Relaxed structures: R-3m KNdS2(0001) on P-3m1 MgI2(0001)

2 cells of KNdS2(0001) on 2 of MgI2(0001), with [11-20] along [11-20]; the film is strained by −0.4% and −0.4% in the plane and +0.4% along its normal. The learned potential PET-MAD placed the film on the substrate, for up to three pairs of terminations. DFT then relaxed up to 6 Å on each side of the interface, with the rest of the substrate held and the rest of the film rigid, and the same atoms of each slab alone.

The interface (12 I, 6 K, 6 Mg, 6 Nd and 12 S atoms), relaxed in r2SCAN+rVV10:
42
Lattice="4.1553 0 0 0 7.1972 0 0 0 56" pbc="T T F"
I 2.075 1.196 7.443
I 4.152 4.794 7.443
Mg 2.073 3.593 9.097
Mg 4.15 7.192 9.097
I 4.151 2.395 10.758
I 2.073 5.993 10.758
I 2.078 1.2 14.278
I 0 4.798 14.278
Mg 0 0 15.943
Mg 2.078 3.599 15.943
I 0 2.399 17.609
I 2.078 5.998 17.609
I 2.087 1.194 21.126
I 0.009 4.797 21.092
Mg 2.088 3.625 22.762
Mg 0.01 7.167 22.787
I 0.011 2.391 24.43
I 2.088 6.007 24.462
K 2.1 3.571 27.206
S 0.023 4.792 28.937
S 2.101 1.215 28.978
Nd 0.023 2.382 30.531
Nd 2.101 6.028 30.471
S 2.101 3.625 32.047
S 0.023 7.182 32.043
K 2.101 1.206 34.156
K 0.023 4.804 34.156
S 0.023 2.406 36.268
S 2.1 6.005 36.268
Nd 0.024 0.006 37.816
Nd 2.101 3.605 37.816
S 2.102 1.206 39.365
S 0.024 4.804 39.365
K 0.023 2.405 41.475
K 2.101 6.004 41.475
S 0.022 0.031 43.556
S 2.1 3.577 43.555
Nd 0.022 4.82 45.118
Nd 2.099 1.19 45.188
S 2.103 5.984 46.715
S 0.023 2.426 46.779
K 2.103 3.631 48.557

The strained slab of R-3m KNdS2(0001) alone (6 K, 6 Nd and 12 S atoms), relaxed in r2SCAN+rVV10:
24
Lattice="4.1553 0 0 0 7.1972 0 0 0 34.56" pbc="T T F"
K 2.105 3.565 6.626
S 2.105 1.225 8.445
S 0.027 4.779 8.385
Nd 2.105 6.027 9.922
Nd 0.027 2.384 9.996
S 2.104 3.631 11.509
S 0.027 7.175 11.497
K 2.102 1.204 13.621
K 0.024 4.802 13.621
S 0.023 2.404 15.734
S 2.101 6.003 15.734
Nd 0.024 0.005 17.281
Nd 2.102 3.603 17.281
S 2.102 1.204 18.831
S 0.025 4.802 18.831
K 0.024 2.403 20.941
K 2.102 6.002 20.941
S 0.023 0.03 23.022
S 2.101 3.575 23.02
Nd 0.023 4.819 24.583
Nd 2.1 1.188 24.654
S 0.024 2.425 26.245
S 2.104 5.982 26.181
K 2.104 3.63 28.022
